Relaxed structures from a DFT study of Mg on Hf's site in HfZrO4 (Pc)

They can include metastable forms and reference structures, such as a clean host or a free molecule. Learned potentials proposed many of the starting structures, and made any amorphous part.

A periodic cell (Hf23MgO96Zr24, charge -1, net moment 1 μB), relaxed in HSE06:
144
Lattice="-5.2703 -10.0914 5.0721 -5.2277 5.0457 -10.1443 5.2845 -5.0457 -10.1443" pbc="T T T"
Zr -0.101 -1.155 -17.761
O -1.384 -4.87 -16.452
O -1.403 0.154 -16.479
O -0.599 -2.199 -15.93
Hf -2.431 -6.245 -15.193
Hf 0.162 -3.912 -15.164
Hf -2.418 -1.174 -15.206
O -3.789 -0.183 -13.953
O -1.179 0.187 -13.958
O -3.791 -5.218 -13.941
O -1.176 -4.885 -13.926
O -4.515 -7.905 -13.426
O -1.896 -7.235 -13.386
O -4.517 -2.864 -13.405
O 0.717 -2.9 -13.376
O -1.88 -2.186 -13.42
Zr -5.38 -6.247 -12.667
Zr -2.756 -3.86 -12.667
Zr 2.51 -3.84 -12.656
Zr -0.088 -1.164 -12.71
Zr -2.747 1.183 -12.677
Zr -2.742 -8.956 -12.632
Zr -0.13 -6.251 -12.644
O -4.084 -10.195 -11.479
O -1.319 -9.844 -11.414
O -4.019 -5.223 -11.399
O 1.243 -5.236 -11.392
O -1.389 -4.855 -11.393
O 3.881 -4.868 -11.401
O -4.003 -0.185 -11.409
O -1.366 0.185 -11.416
O -3.315 -7.885 -10.855
O -5.956 -7.245 -10.867
O -3.322 -2.853 -10.868
O -5.945 -2.186 -10.866
O -0.683 -2.186 -10.865
O -3.318 2.179 -10.859
O -0.676 -7.207 -10.825
O 1.942 -2.87 -10.823
Hf -2.408 -1.182 -10.162
Hf -5.035 -8.941 -10.142
Hf 0.177 -8.946 -10.142
Hf -2.428 -6.222 -10.125
Hf 2.821 -6.226 -10.138
Hf -5.063 -3.87 -10.14
Hf 0.196 -3.872 -10.139
Hf -5.056 1.174 -10.14
Mg -2.329 -11.207 -10.002
O -3.834 -10.267 -8.885
O -3.808 -5.211 -8.874
O 1.447 -5.226 -8.869
O -6.435 -4.867 -8.88
O -1.181 -4.854 -8.863
O 4.07 -4.851 -8.878
O -3.8 -0.189 -8.89
O -6.425 0.179 -8.861
O -1.178 0.181 -8.885
O -1.16 -9.875 -8.83
O -4.527 -7.901 -8.339
O 0.727 -7.908 -8.319
O -7.169 -7.217 -8.333
O -1.917 -7.21 -8.316
O 3.349 -7.227 -8.334
O -4.541 -2.862 -8.334
O 0.705 -2.87 -8.321
O -7.156 -2.175 -8.328
O -1.914 -2.17 -8.34
O -4.521 2.171 -8.312
O -1.888 -12.283 -8.222
Zr -2.748 1.165 -7.672
Zr -0.168 -11.275 -7.602
Zr -2.765 -8.949 -7.64
Zr 2.48 -8.911 -7.601
Zr -5.387 -6.232 -7.609
Zr -0.147 -6.238 -7.599
Zr -8.028 -3.868 -7.617
Zr -2.768 -3.858 -7.599
Zr 2.481 -3.867 -7.598
Zr -5.396 -1.185 -7.583
Zr -0.14 -1.185 -7.6
O -4.011 -10.282 -6.33
O 1.228 -10.276 -6.323
O -1.397 -9.898 -6.309
O -9.273 -5.234 -6.346
O -4.025 -5.227 -6.33
O 1.215 -5.227 -6.326
O -6.645 -4.851 -6.339
O -1.408 -4.855 -6.318
O -4.033 -0.127 -6.329
O -1.444 0.194 -6.332
O -3.33 -7.904 -5.792
O 1.942 -7.904 -5.786
O -5.961 -7.237 -5.815
O -0.694 -7.226 -5.773
O -8.584 -2.867 -5.805
O 1.909 -2.855 -5.788
O -3.35 -2.839 -5.804
O -5.957 -2.182 -5.774
O -0.714 -2.183 -5.793
O -3.347 2.301 -5.793
O -0.688 -12.265 -5.743
Hf 0.195 -13.961 -5.065
Hf -2.434 -11.267 -5.06
Hf -5.05 -8.903 -5.073
Hf 0.183 -8.925 -5.066
Hf -7.691 -6.214 -5.087
Hf -2.449 -6.228 -5.063
Hf -5.074 -3.884 -5.058
Hf 0.177 -3.871 -5.066
Hf -2.451 -1.174 -5.06
O -3.824 -10.274 -3.802
O -1.189 -9.911 -3.791
O -9.077 -5.239 -3.83
O -3.815 -5.213 -3.806
O -6.458 -4.888 -3.815
O -1.188 -4.868 -3.794
O -3.823 -0.178 -3.809
O -1.194 0.177 -3.809
O -4.546 -7.909 -3.268
O -7.177 -7.245 -3.308
O -1.922 -7.221 -3.254
O -4.551 -2.871 -3.258
O 0.702 -2.875 -3.257
O -1.924 -2.182 -3.265
O -1.938 -12.26 -3.238
Zr -2.791 -8.906 -2.526
Zr -5.457 -6.238 -2.473
Zr -0.152 -6.23 -2.529
Zr -2.785 -3.872 -2.522
Zr -0.154 -1.178 -2.535
O -4.061 -10.265 -1.261
O -1.42 -9.906 -1.253
O -4.012 -5.252 -1.253
O -1.397 -4.855 -1.248
O -6.005 -7.274 -0.752
O -3.339 -7.906 -0.709
O -3.352 -2.86 -0.724
O -0.715 -2.188 -0.712
Hf -2.459 -11.268 0.001
Hf -5.103 -8.887 0.004
Hf -2.454 -6.219 0.009
O -3.835 -10.283 1.266
O -3.832 -5.225 1.268
O -4.553 -7.913 1.802

A periodic cell (Hf23MgO96Zr24, charge -2), relaxed in HSE06:
144
Lattice="-5.2703 -10.0914 5.0721 -5.2277 5.0457 -10.1443 5.2845 -5.0457 -10.1443" pbc="T T T"
Zr -0.105 -1.167 -17.732
O -1.368 -4.861 -16.475
O -1.415 0.178 -16.472
O -0.697 -2.178 -15.927
Hf -2.408 -6.225 -15.201
Hf 0.246 -3.842 -15.209
Hf -2.428 -1.177 -15.213
O -1.191 0.194 -13.955
O -3.788 -5.216 -13.946
O -1.169 -4.867 -13.941
O -3.804 -0.182 -13.943
O -4.516 -7.9 -13.422
O -1.895 -7.228 -13.393
O -4.52 -2.866 -13.403
O 0.719 -2.889 -13.374
O -1.896 -2.168 -13.406
Zr -5.373 -6.241 -12.669
Zr -0.131 -6.228 -12.669
Zr -2.744 -3.857 -12.673
Zr 2.509 -3.85 -12.664
Zr -0.103 -1.161 -12.706
Zr -2.752 1.183 -12.679
Zr -2.739 -8.952 -12.63
O -4.099 -10.174 -11.483
O -1.324 -9.855 -11.425
O -4.009 -5.22 -11.403
O 1.241 -5.235 -11.391
O -1.383 -4.852 -11.397
O 3.879 -4.866 -11.398
O -3.999 -0.185 -11.399
O -1.371 0.192 -11.412
O -3.318 -7.88 -10.852
O -5.951 -7.234 -10.865
O -3.313 -2.848 -10.857
O -5.938 -2.182 -10.862
O -0.683 -2.181 -10.858
O -3.324 2.194 -10.882
O -0.679 -7.21 -10.836
O 1.945 -2.874 -10.821
Hf 0.16 -8.954 -10.149
Hf -5.045 -8.939 -10.143
Hf -2.42 -6.224 -10.131
Hf 2.821 -6.23 -10.138
Hf -5.05 -3.865 -10.142
Hf 0.197 -3.866 -10.138
Hf -2.413 -1.157 -10.131
Hf -5.044 1.178 -10.133
Mg -2.397 -11.342 -10.035
O -3.849 -10.282 -8.894
O -3.805 -5.217 -8.875
O 1.446 -5.23 -8.869
O -6.43 -4.866 -8.883
O -1.178 -4.861 -8.866
O 4.077 -4.86 -8.871
O -3.798 -0.163 -8.861
O -6.435 0.18 -8.878
O -1.153 0.166 -8.883
O -1.172 -9.89 -8.842
O -4.529 -7.908 -8.337
O 0.714 -7.917 -8.324
O -7.168 -7.218 -8.337
O -1.918 -7.219 -8.322
O 3.331 -7.225 -8.336
O -4.539 -2.866 -8.331
O 0.707 -2.874 -8.322
O -7.159 -2.175 -8.336
O -1.914 -2.18 -8.333
O -4.55 2.19 -8.348
O -1.887 -12.287 -8.211
Zr -2.768 -8.967 -7.656
Zr -0.171 -11.275 -7.613
Zr 2.479 -8.913 -7.604
Zr -5.389 -6.236 -7.61
Zr -0.149 -6.246 -7.601
Zr -8.027 -3.861 -7.614
Zr -2.767 -3.863 -7.596
Zr 2.48 -3.865 -7.601
Zr -5.392 -1.174 -7.597
Zr -0.144 -1.177 -7.602
Zr -2.783 1.243 -7.531
O -4.012 -10.286 -6.333
O 1.233 -10.279 -6.329
O -1.396 -9.9 -6.315
O -9.279 -5.227 -6.343
O -4.031 -5.235 -6.332
O 1.21 -5.228 -6.327
O -6.649 -4.859 -6.344
O -1.412 -4.869 -6.323
O -4.032 -0.212 -6.316
O -1.405 0.156 -6.333
O -3.327 -7.911 -5.797
O 1.913 -7.904 -5.793
O -5.959 -7.239 -5.812
O -0.7 -7.229 -5.773
O -8.581 -2.859 -5.803
O -3.335 -2.866 -5.787
O 1.912 -2.855 -5.785
O -5.961 -2.193 -5.787
O -0.716 -2.201 -5.793
O -3.373 2.181 -5.811
O -0.684 -12.263 -5.74
Hf 0.199 -13.959 -5.058
Hf -2.431 -11.271 -5.065
Hf -5.056 -8.911 -5.068
Hf 0.184 -8.928 -5.07
Hf -7.693 -6.215 -5.083
Hf -2.455 -6.236 -5.066
Hf -5.075 -3.881 -5.06
Hf 0.173 -3.873 -5.068
Hf -2.451 -1.177 -5.064
O -3.81 -10.276 -3.804
O -1.187 -9.913 -3.794
O -9.068 -5.23 -3.827
O -3.817 -5.218 -3.806
O -6.456 -4.88 -3.822
O -1.194 -4.868 -3.799
O -3.821 -0.186 -3.798
O -1.19 0.174 -3.807
O -4.536 -7.91 -3.272
O -7.177 -7.236 -3.308
O -1.918 -7.221 -3.253
O -4.553 -2.868 -3.261
O 0.7 -2.872 -3.263
O -1.923 -2.182 -3.259
O -1.933 -12.262 -3.24
Zr -2.785 -8.908 -2.53
Zr -5.455 -6.236 -2.481
Zr -0.15 -6.225 -2.53
Zr -2.788 -3.869 -2.524
Zr -0.154 -1.179 -2.531
O -4.044 -10.272 -1.263
O -1.409 -9.902 -1.257
O -4.013 -5.251 -1.256
O -1.399 -4.859 -1.258
O -5.972 -7.28 -0.771
O -3.326 -7.914 -0.711
O -3.355 -2.864 -0.722
O -0.722 -2.191 -0.72
Hf -2.454 -11.264 -0.002
Hf -5.1 -8.895 -0.004
Hf -2.455 -6.218 0.003
O -3.829 -10.283 1.268
O -3.837 -5.228 1.263
O -4.555 -7.914 1.797

A periodic cell (Hf23MgO96Zr24, charge -1, net moment 1 μB), relaxed in DD-r2SCAN (20.5% exact exchange):
144
Lattice="-5.2573 -10.0683 5.0593 -5.2122 5.0342 -10.1186 5.2723 -5.0342 -10.1186" pbc="T T T"
Zr -0.095 -1.152 -17.717
O -1.369 -4.856 -16.413
O -1.384 0.16 -16.439
O -0.595 -2.189 -15.878
Hf -2.421 -6.229 -15.158
Hf -2.406 -1.17 -15.172
Hf 0.162 -3.904 -15.128
O -3.785 -5.215 -13.911
O -1.178 -4.867 -13.897
O -3.784 -0.19 -13.923
O -1.179 0.194 -13.928
O -4.507 -7.899 -13.383
O -4.51 -2.869 -13.362
O -1.88 -2.169 -13.377
O -1.895 -7.208 -13.344
O 0.71 -2.904 -13.335
Zr -0.083 -1.161 -12.68
Zr -2.73 -8.937 -12.604
Zr -5.36 -6.231 -12.637
Zr -0.124 -6.235 -12.615
Zr -2.745 -3.853 -12.638
Zr 2.508 -3.832 -12.627
Zr -2.734 1.179 -12.648
O -4.056 -10.183 -11.447
O -1.303 -9.815 -11.389
O -3.996 -5.215 -11.372
O 1.253 -5.227 -11.366
O 3.883 -4.853 -11.374
O -1.373 -4.84 -11.367
O -3.98 -0.188 -11.382
O -1.351 0.188 -11.389
O -3.3 -7.871 -10.818
O -5.933 -7.225 -10.829
O -0.666 -7.185 -10.786
O -3.306 -2.851 -10.828
O 1.944 -2.868 -10.784
O -5.922 -2.176 -10.828
O -0.674 -2.177 -10.826
O -3.302 2.169 -10.819
Hf -5.018 -8.925 -10.121
Hf 0.181 -8.925 -10.118
Hf -2.418 -6.206 -10.103
Hf 2.818 -6.209 -10.114
Hf -5.046 -3.864 -10.117
Hf 0.199 -3.865 -10.116
Hf -2.399 -1.177 -10.139
Hf -5.039 1.17 -10.117
Mg -2.32 -11.173 -9.982
O -3.826 -10.251 -8.868
O -3.802 -5.207 -8.857
O 1.438 -5.222 -8.852
O -6.423 -4.848 -8.864
O 4.055 -4.833 -8.861
O -3.795 -0.197 -8.872
O -1.179 0.187 -8.869
O -1.161 -9.846 -8.817
O -1.183 -4.836 -8.847
O -6.412 0.186 -8.844
O -4.521 -7.895 -8.31
O 0.72 -7.901 -8.289
O -7.156 -7.189 -8.304
O -1.917 -7.182 -8.287
O 3.335 -7.199 -8.305
O -4.534 -2.867 -8.305
O 0.699 -2.874 -8.291
O -7.141 -2.158 -8.298
O -1.914 -2.153 -8.309
O -4.514 2.155 -8.281
O -1.892 -12.241 -8.195
Zr -2.737 1.161 -7.657
Zr -0.163 -11.246 -7.588
Zr -2.754 -8.93 -7.625
Zr 2.478 -8.892 -7.584
Zr -5.369 -6.217 -7.593
Zr -0.142 -6.221 -7.582
Zr -8.002 -3.861 -7.601
Zr -2.757 -3.85 -7.583
Zr 2.48 -3.859 -7.582
Zr -5.377 -1.18 -7.566
Zr -0.135 -1.181 -7.583
O -3.99 -10.262 -6.316
O 1.235 -10.257 -6.31
O -1.382 -9.871 -6.296
O -9.237 -5.226 -6.332
O -4.003 -5.219 -6.316
O 1.225 -5.219 -6.312
O -6.616 -4.837 -6.326
O -1.393 -4.839 -6.305
O -4.012 -0.126 -6.314
O -1.428 0.2 -6.318
O -3.316 -7.89 -5.766
O 1.942 -7.891 -5.76
O -5.939 -7.217 -5.79
O -8.554 -2.865 -5.78
O 1.91 -2.852 -5.763
O -3.336 -2.835 -5.779
O -0.706 -2.172 -5.766
O -3.328 2.294 -5.766
O -0.681 -12.233 -5.719
O -0.687 -7.205 -5.748
O -5.935 -2.172 -5.749
Hf 0.196 -13.932 -5.056
Hf -2.425 -11.239 -5.052
Hf -5.035 -8.885 -5.064
Hf 0.184 -8.906 -5.056
Hf -7.668 -6.198 -5.077
Hf -2.44 -6.211 -5.053
Hf 0.179 -3.864 -5.056
Hf -2.443 -1.167 -5.05
Hf -5.059 -3.877 -5.048
O -3.819 -10.258 -3.798
O -1.192 -9.88 -3.787
O -9.059 -5.235 -3.825
O -3.812 -5.21 -3.8
O -6.446 -4.868 -3.811
O -1.192 -4.849 -3.79
O -3.82 -0.185 -3.804
O -1.198 0.187 -3.805
O -4.54 -7.903 -3.251
O -7.163 -7.216 -3.291
O -1.938 -12.221 -3.223
O -1.923 -7.193 -3.237
O -4.544 -2.875 -3.242
O 0.695 -2.879 -3.24
O -1.925 -2.165 -3.249
Zr -2.78 -8.887 -2.523
Zr -5.438 -6.221 -2.469
Zr -0.148 -6.213 -2.526
Zr -2.774 -3.864 -2.519
Zr -0.15 -1.173 -2.533
O -4.039 -10.244 -1.26
O -1.405 -9.88 -1.252
O -3.99 -5.242 -1.252
O -1.383 -4.84 -1.247
O -3.323 -7.892 -0.696
O -5.98 -7.247 -0.736
O -3.337 -2.857 -0.712
O -0.708 -2.178 -0.699
Hf -2.451 -11.24 -0.003
Hf -5.089 -8.865 0
Hf -2.445 -6.202 0.007
O -3.832 -10.266 1.257
O -3.827 -5.22 1.26
O -4.548 -7.905 1.806

A periodic cell (Hf23MgO96Zr24, charge -2), relaxed in DD-r2SCAN (20.5% exact exchange):
144
Lattice="-5.2573 -10.0683 5.0593 -5.2122 5.0342 -10.1186 5.2723 -5.0342 -10.1186" pbc="T T T"
Zr -0.098 -1.164 -17.688
O -1.351 -4.846 -16.433
O -1.397 0.181 -16.431
O -0.688 -2.17 -15.874
Hf -2.398 -6.208 -15.164
Hf 0.249 -3.836 -15.172
Hf -2.418 -1.171 -15.176
O -3.782 -5.212 -13.915
O -1.17 -4.848 -13.91
O -3.798 -0.189 -13.912
O -1.191 0.201 -13.924
O -4.507 -7.893 -13.379
O -4.513 -2.871 -13.359
O -1.896 -2.151 -13.362
O -1.894 -7.2 -13.349
O 0.711 -2.895 -13.33
Zr -0.098 -1.158 -12.675
Zr -2.728 -8.932 -12.6
Zr -5.354 -6.225 -12.639
Zr -0.125 -6.212 -12.638
Zr -2.732 -3.849 -12.643
Zr 2.507 -3.842 -12.634
Zr -2.74 1.179 -12.649
O -4.073 -10.159 -11.45
O -1.308 -9.825 -11.398
O -3.987 -5.211 -11.375
O 1.251 -5.226 -11.363
O -1.368 -4.837 -11.368
O 3.881 -4.849 -11.37
O -3.977 -0.188 -11.371
O -1.356 0.195 -11.383
O -3.303 -7.866 -10.814
O -5.928 -7.214 -10.827
O -0.669 -7.188 -10.796
O 1.947 -2.871 -10.781
O -3.298 -2.846 -10.817
O -5.916 -2.173 -10.823
O -0.675 -2.171 -10.818
O -3.309 2.186 -10.844
Hf -5.028 -8.922 -10.119
Hf 0.164 -8.933 -10.123
Hf -2.411 -6.207 -10.107
Hf 2.817 -6.213 -10.113
Hf -5.034 -3.859 -10.118
Hf 0.2 -3.859 -10.113
Hf -2.404 -1.153 -10.107
Hf -5.028 1.173 -10.109
Mg -2.391 -11.313 -10.012
O -3.841 -10.266 -8.875
O -3.8 -5.213 -8.857
O 1.438 -5.225 -8.85
O -6.418 -4.847 -8.865
O 4.062 -4.841 -8.852
O -6.422 0.187 -8.859
O -1.157 0.176 -8.862
O -1.173 -9.862 -8.827
O -1.18 -4.842 -8.847
O -3.793 -0.17 -8.843
O -4.522 -7.902 -8.307
O 0.708 -7.909 -8.291
O -7.154 -7.19 -8.307
O -1.918 -7.192 -8.292
O 3.319 -7.197 -8.305
O -4.531 -2.871 -8.301
O 0.7 -2.878 -8.291
O -7.145 -2.159 -8.305
O -1.913 -2.164 -8.302
O -4.542 2.173 -8.317
O -1.89 -12.245 -8.18
Zr -0.166 -11.246 -7.597
Zr -2.757 -8.947 -7.639
Zr 2.478 -8.893 -7.586
Zr -5.371 -6.22 -7.593
Zr -0.144 -6.229 -7.583
Zr -8.002 -3.853 -7.596
Zr -2.756 -3.855 -7.579
Zr 2.478 -3.857 -7.584
Zr -5.373 -1.17 -7.579
Zr -0.139 -1.172 -7.585
Zr -2.769 1.238 -7.514
O -3.991 -10.266 -6.318
O 1.24 -10.259 -6.314
O -1.381 -9.872 -6.302
O -9.243 -5.218 -6.328
O -4.009 -5.227 -6.316
O 1.219 -5.22 -6.311
O -1.397 -4.854 -6.308
O -6.621 -4.844 -6.329
O -4.009 -0.215 -6.302
O -1.39 0.16 -6.316
O -3.313 -7.897 -5.77
O 1.914 -7.89 -5.765
O -5.938 -7.219 -5.787
O -8.552 -2.856 -5.777
O -3.321 -2.864 -5.761
O 1.912 -2.852 -5.759
O -5.94 -2.184 -5.761
O -0.708 -2.191 -5.767
O -3.357 2.172 -5.784
O -0.676 -12.23 -5.714
O -0.692 -7.208 -5.746
Hf -2.423 -11.242 -5.055
Hf -5.042 -8.893 -5.056
Hf 0.185 -8.909 -5.059
Hf -7.671 -6.198 -5.072
Hf -2.447 -6.219 -5.054
Hf 0.175 -3.867 -5.056
Hf -2.443 -1.173 -5.052
Hf 0.2 -13.929 -5.047
Hf -5.06 -3.875 -5.049
O -3.807 -10.26 -3.799
O -1.191 -9.882 -3.789
O -9.051 -5.226 -3.821
O -3.814 -5.214 -3.799
O -6.445 -4.86 -3.816
O -1.197 -4.849 -3.793
O -3.817 -0.193 -3.792
O -1.193 0.182 -3.801
O -4.531 -7.903 -3.254
O -7.163 -7.208 -3.292
O -1.934 -12.222 -3.223
O -1.919 -7.193 -3.236
O -4.546 -2.873 -3.244
O 0.693 -2.876 -3.246
O -1.924 -2.166 -3.241
Zr -2.775 -8.889 -2.525
Zr -5.437 -6.219 -2.476
Zr -0.147 -6.21 -2.525
Zr -2.778 -3.862 -2.519
Zr -0.15 -1.174 -2.527
O -4.023 -10.251 -1.26
O -1.395 -9.875 -1.255
O -3.992 -5.242 -1.253
O -1.385 -4.844 -1.255
O -5.953 -7.256 -0.755
O -3.313 -7.9 -0.696
O -3.341 -2.861 -0.708
O -0.715 -2.182 -0.707
Hf -2.447 -11.236 -0.004
Hf -5.087 -8.875 -0.006
Hf -2.448 -6.201 0.002
O -3.826 -10.266 1.26
O -3.832 -5.223 1.256
O -4.551 -7.907 1.802

A periodic cell (Hf23MgO96Zr24, charge -1, net moment 1 μB), relaxed in r2SCAN:
144
Lattice="-5.2808 -10.1022 5.078 -5.2348 5.0511 -10.1561 5.2962 -5.0511 -10.1561" pbc="T T T"
Zr -0.086 -1.156 -17.784
O -1.369 -4.869 -16.473
O -1.394 0.159 -16.494
O -0.592 -2.202 -15.936
Hf -2.424 -6.245 -15.218
Hf 0.191 -3.919 -15.191
Hf -2.419 -1.167 -15.226
O -3.793 -5.231 -13.963
O -1.171 -4.877 -13.95
O -3.795 -0.193 -13.972
O -1.181 0.2 -13.977
O -4.528 -7.924 -13.434
O -1.905 -7.227 -13.396
O -4.532 -2.879 -13.413
O 0.714 -2.915 -13.384
O -1.89 -2.17 -13.426
Zr -2.738 -8.963 -12.652
Zr -0.122 -6.253 -12.666
Zr -5.381 -6.249 -12.688
Zr -2.751 -3.863 -12.687
Zr 2.522 -3.847 -12.674
Zr -0.082 -1.165 -12.728
Zr -2.745 1.185 -12.696
O -4.082 -10.203 -11.487
O -1.315 -9.854 -11.429
O -4.016 -5.231 -11.412
O 1.255 -5.245 -11.402
O -1.381 -4.855 -11.405
O 3.898 -4.869 -11.409
O -4.001 -0.189 -11.419
O -1.36 0.19 -11.426
O -3.315 -7.892 -10.853
O -5.959 -7.248 -10.868
O -3.321 -2.855 -10.866
O -5.953 -2.189 -10.866
O -0.677 -2.186 -10.861
O -3.318 2.184 -10.864
O -0.67 -7.213 -10.827
O 1.954 -2.874 -10.82
Hf 0.179 -8.957 -10.159
Hf -5.043 -8.948 -10.158
Hf 2.832 -6.232 -10.151
Hf -5.066 -3.876 -10.158
Hf 0.202 -3.876 -10.154
Hf -2.409 -1.177 -10.173
Hf -5.058 1.172 -10.156
Hf -2.426 -6.225 -10.142
Mg -2.353 -11.23 -10.029
O -3.842 -10.288 -8.903
O -1.165 -9.881 -8.854
O -3.814 -5.227 -8.89
O 1.451 -5.242 -8.882
O -6.446 -4.861 -8.897
O -1.181 -4.85 -8.879
O 4.082 -4.847 -8.89
O -3.805 -0.193 -8.898
O -6.438 0.189 -8.879
O -1.177 0.192 -8.897
O -4.543 -7.923 -8.339
O 0.72 -7.931 -8.32
O -7.189 -7.211 -8.337
O -1.927 -7.206 -8.318
O 3.348 -7.22 -8.333
O -4.556 -2.879 -8.337
O 0.7 -2.887 -8.321
O -7.178 -2.163 -8.333
O -1.925 -2.161 -8.341
O -4.54 2.164 -8.323
O -1.903 -12.279 -8.219
Zr -2.765 -8.962 -7.657
Zr -2.751 1.18 -7.664
Zr -0.162 -11.283 -7.619
Zr 2.493 -8.922 -7.616
Zr -5.391 -6.236 -7.624
Zr -0.14 -6.243 -7.613
Zr -8.037 -3.871 -7.632
Zr -2.766 -3.865 -7.613
Zr 2.494 -3.871 -7.612
Zr -5.398 -1.182 -7.6
Zr -0.136 -1.184 -7.616
O -9.282 -5.241 -6.351
O -4.01 -10.297 -6.336
O 1.241 -10.29 -6.33
O -1.389 -9.902 -6.318
O -4.024 -5.238 -6.336
O 1.227 -5.237 -6.33
O -6.649 -4.851 -6.348
O -1.402 -4.858 -6.325
O -4.027 -0.147 -6.332
O -1.431 0.189 -6.337
O -3.329 -7.915 -5.785
O 1.958 -7.912 -5.779
O -5.965 -7.243 -5.81
O -0.687 -7.232 -5.765
O -8.592 -2.868 -5.801
O 1.921 -2.86 -5.78
O -3.347 -2.849 -5.795
O -5.961 -2.184 -5.772
O -0.708 -2.187 -5.786
O -3.357 2.299 -5.802
O -0.683 -12.276 -5.738
Hf 0.199 -13.976 -5.075
Hf -2.434 -11.276 -5.074
Hf -5.058 -8.915 -5.084
Hf 0.189 -8.936 -5.077
Hf -7.702 -6.217 -5.101
Hf -2.45 -6.234 -5.074
Hf -5.079 -3.889 -5.072
Hf 0.18 -3.877 -5.077
Hf -2.45 -1.177 -5.071
O -3.829 -10.295 -3.812
O -1.191 -9.91 -3.802
O -9.091 -5.252 -3.838
O -3.826 -5.233 -3.813
O -6.468 -4.88 -3.827
O -1.192 -4.864 -3.803
O -3.828 -0.192 -3.814
O -1.196 0.185 -3.814
O -4.564 -7.93 -3.265
O -7.198 -7.235 -3.308
O -4.568 -2.888 -3.255
O 0.694 -2.891 -3.254
O -1.935 -2.174 -3.259
O -1.949 -12.259 -3.236
O -1.935 -7.215 -3.249
Zr -2.793 -8.917 -2.537
Zr -5.463 -6.237 -2.492
Zr -0.149 -6.235 -2.537
Zr -2.787 -3.877 -2.53
Zr -0.15 -1.18 -2.54
O -4.059 -10.282 -1.26
O -1.416 -9.909 -1.254
O -4.019 -5.264 -1.252
O -1.396 -4.857 -1.249
O -3.354 -7.91 -0.7
O -6.033 -7.292 -0.747
O -3.353 -2.866 -0.711
O -0.712 -2.19 -0.699
Hf -2.46 -11.278 -0.006
Hf -5.112 -8.908 -0.001
Hf -2.458 -6.222 0.004
O -3.844 -10.303 1.262
O -3.842 -5.24 1.264
O -4.574 -7.933 1.807
